Relaxed surfaces of VNi2P3 (Pnma)

Miller indices refer to the conventional cell with roughly a = 5.2 Å, b = 9.9 Å, c = 5.7 Å. A slab's termination, or an adsorbate's site, needn't be the most stable one. Unless it was free, the lattice is the bulk crystal's, which may come from another functional.

A (011) slab (24 Ni, 36 P and 12 V atoms), relaxed in r2SCAN:
72
Lattice="5.153 0 0 0 11.5988 0 0 0 28.5088" pbc="T T F"
P 1.127 2.516 7.317
P 1.449 8.315 7.317
P 3.988 0.16 7.45
P 3.741 5.959 7.45
Ni 2.587 4.089 7.654
Ni 5.143 9.889 7.654
Ni 5.13 4.304 8.08
Ni 2.599 10.103 8.08
V 2.573 1.324 8.894
V 0.003 7.124 8.894
V 0.009 1.573 9.1
V 2.567 7.372 9.1
P 1.56 5.257 9.199
P 1.017 11.056 9.199
P 3.613 3.365 9.37
P 4.117 9.164 9.37
Ni 0.045 4.236 10.73
Ni 2.532 10.035 10.73
P 1.498 2.366 10.827
P 1.078 8.165 10.827
P 3.658 0.502 10.859
P 4.072 6.302 10.859
Ni 2.604 4.458 11.149
Ni 5.126 10.257 11.149
Ni 5.152 1.268 12.381
Ni 2.577 7.067 12.381
P 1.014 5.324 12.522
P 1.563 11.123 12.522
P 4.166 3.368 12.588
P 3.563 9.167 12.588
Ni 2.579 1.602 12.709
Ni 5.15 7.401 12.709
V 2.603 4.289 14.054
V 5.127 10.088 14.054
P 1.083 2.403 14.216
P 1.494 8.203 14.216
P 4.07 0.549 14.293
P 3.659 6.348 14.293
V 0.026 4.462 14.454
V 2.55 10.262 14.454
Ni 2.574 1.35 15.8
Ni 0.003 7.149 15.8
P 1.59 5.384 15.921
P 0.987 11.183 15.921
P 3.59 3.428 15.987
P 4.139 9.227 15.987
Ni 0.001 1.684 16.128
Ni 2.576 7.483 16.128
Ni 0.027 4.293 17.36
Ni 2.549 10.093 17.36
P 1.495 2.45 17.65
P 1.081 8.249 17.65
P 3.655 0.586 17.681
P 4.075 6.386 17.681
Ni 2.621 4.516 17.779
Ni 5.108 10.315 17.779
P 1.036 5.387 19.138
P 1.54 11.186 19.138
P 4.136 3.495 19.31
P 3.593 9.294 19.31
V 5.144 1.379 19.409
V 2.586 7.178 19.409
V 2.58 1.628 19.615
V 5.15 7.427 19.615
Ni 2.554 4.447 20.429
Ni 0.023 10.247 20.429
Ni 0.01 4.662 20.854
Ni 2.566 10.461 20.854
P 1.165 2.792 21.059
P 1.412 8.591 21.059
P 4.026 0.436 21.192
P 3.704 6.236 21.192

A (031) slab (32 Ni, 48 P and 16 V atoms), relaxed in r2SCAN:
96
Lattice="5.153 0 0 0 20.2099 0 0 0 25.194" pbc="T T F"
P 4.208 6.762 7.389
P 3.428 10.065 7.433
P 3.522 16.867 7.389
P 4.301 20.17 7.433
P 3.431 3.154 7.488
P 4.299 13.259 7.488
V 5.047 4.712 8.12
V 2.683 14.817 8.12
Ni 2.604 8.056 8.29
Ni 5.125 18.161 8.29
Ni 2.649 1.211 8.436
Ni 5.081 11.316 8.436
Ni 5.022 8.713 8.504
Ni 2.708 18.818 8.504
Ni 5.073 1.864 8.633
V 2.618 5.264 8.559
Ni 2.657 11.969 8.633
V 5.112 15.369 8.559
P 0.859 6.743 8.904
P 1.717 16.848 8.904
P 1.611 3.243 8.971
P 1.631 9.996 9.025
P 0.966 13.348 8.971
P 0.946 20.101 9.025
P 4.212 5.031 10.253
P 3.499 8.352 10.303
P 3.518 15.136 10.253
P 4.23 18.457 10.303
P 3.567 1.758 10.368
P 4.162 11.863 10.368
V 5.103 9.89 11.006
V 2.626 19.995 11.006
Ni 5.13 3.108 11.138
Ni 2.522 3.706 11.104
Ni 2.6 13.213 11.138
Ni 0.054 13.811 11.104
Ni 2.656 6.399 11.183
Ni 0.036 6.961 11.154
Ni 5.073 16.504 11.183
Ni 2.541 17.066 11.154
V 0.034 0.191 11.283
V 2.543 10.296 11.283
P 1.651 1.726 12.004
P 0.972 5.046 12.027
P 1.53 8.345 12.018
P 0.925 11.831 12.004
P 1.605 15.151 12.027
P 1.046 18.45 12.018
P 4.228 3.297 13.19
P 3.623 6.782 13.176
P 4.181 10.082 13.167
P 3.502 13.402 13.19
P 4.107 16.887 13.176
P 3.548 20.187 13.167
V 2.61 4.831 13.911
V 5.119 14.936 13.911
Ni 5.117 8.167 14.04
Ni 2.497 8.729 14.012
Ni 2.612 18.271 14.04
Ni 0.08 18.834 14.012
Ni 5.099 1.316 14.09
Ni 2.553 1.915 14.056
Ni 2.631 11.421 14.09
Ni 0.023 12.02 14.056
V 0.05 5.238 14.188
V 2.527 15.343 14.188
P 0.991 3.264 14.826
P 1.586 13.369 14.826
P 1.654 6.775 14.891
P 0.941 10.097 14.941
P 0.923 16.88 14.891
P 1.635 20.202 14.941
P 4.187 1.78 16.223
P 3.522 5.132 16.169
P 3.542 11.884 16.223
P 4.207 15.237 16.169
P 4.294 8.384 16.29
P 3.436 18.489 16.29
Ni 2.496 3.159 16.561
V 2.535 9.863 16.635
Ni 0.08 13.263 16.561
V 0.041 19.968 16.635
Ni 0.131 6.414 16.69
Ni 2.445 16.519 16.69
Ni 0.072 3.812 16.759
Ni 2.504 13.917 16.759
Ni 2.549 7.072 16.904
Ni 0.028 17.177 16.904
V 2.47 0.311 17.074
V 0.106 10.416 17.074
P 0.854 1.868 17.706
P 1.722 11.973 17.706
P 1.725 5.062 17.761
P 0.945 8.366 17.805
P 0.852 15.167 17.761
P 1.631 18.471 17.805

A (021) slab (24 Ni, 36 P and 12 V atoms), relaxed in r2SCAN:
72
Lattice="5.153 0 0 0 15.4028 0 0 0 26.6105" pbc="T T F"
P 4.237 14.253 7.499
P 3.525 2.447 8.023
Ni 0.025 12.396 8.169
V 2.677 0.295 8.373
P 1.525 10.871 8.363
Ni 2.652 12.854 8.49
P 4.333 5.653 8.688
V 5.091 0.769 8.944
P 1.013 14.135 9.074
Ni 5.139 3.528 9.164
P 3.597 8.708 9.281
P 1.727 2.132 9.514
Ni 2.727 4.13 9.481
Ni 2.694 6.692 9.9
P 4.155 12.322 10.032
V 0.013 10.218 10.194
P 0.979 5.275 10.253
Ni 5.127 7.265 10.271
V 2.566 10.591 10.404
P 3.514 0.167 10.542
P 1.657 8.516 10.946
Ni 2.564 13.513 11.068
P 4.23 3.404 11.19
Ni 0.011 14.049 11.205
Ni 5.061 1.332 11.722
P 0.995 11.881 11.669
Ni 2.53 1.877 11.755
P 3.6 6.856 11.894
V 2.634 4.801 12.165
P 1.59 15.24 12.304
P 4.158 10.119 12.366
V 0.043 5.133 12.506
P 1.051 3.084 12.86
Ni 0.017 8.092 12.888
Ni 2.583 8.561 13.141
P 3.543 13.374 13.063
P 1.61 6.475 13.548
Ni 2.57 11.288 13.469
Ni 5.136 11.757 13.722
P 4.102 1.361 13.75
V 5.11 14.716 14.105
P 0.995 9.729 14.245
P 3.563 4.608 14.307
V 2.519 15.047 14.445
P 1.553 12.992 14.716
Ni 2.623 2.569 14.856
Ni 0.092 3.114 14.888
P 4.158 7.968 14.941
P 0.923 1.042 15.421
Ni 5.142 5.799 15.405
Ni 2.589 6.336 15.542
P 3.496 11.333 15.665
P 1.639 4.278 16.069
V 2.587 9.257 16.207
Ni 0.026 12.584 16.34
V 5.14 9.631 16.417
P 4.174 14.574 16.358
P 0.998 7.527 16.578
Ni 2.459 13.156 16.71
Ni 2.426 0.315 17.129
P 3.426 2.314 17.096
P 1.556 11.141 17.33
Ni 0.014 0.918 17.446
P 4.14 5.713 17.537
V 0.062 3.677 17.667
P 0.82 14.196 17.923
Ni 2.501 6.995 18.121
V 2.476 4.151 18.238
P 3.628 8.978 18.248
Ni 5.128 7.453 18.442
P 1.628 1.999 18.587
P 0.916 5.595 19.112
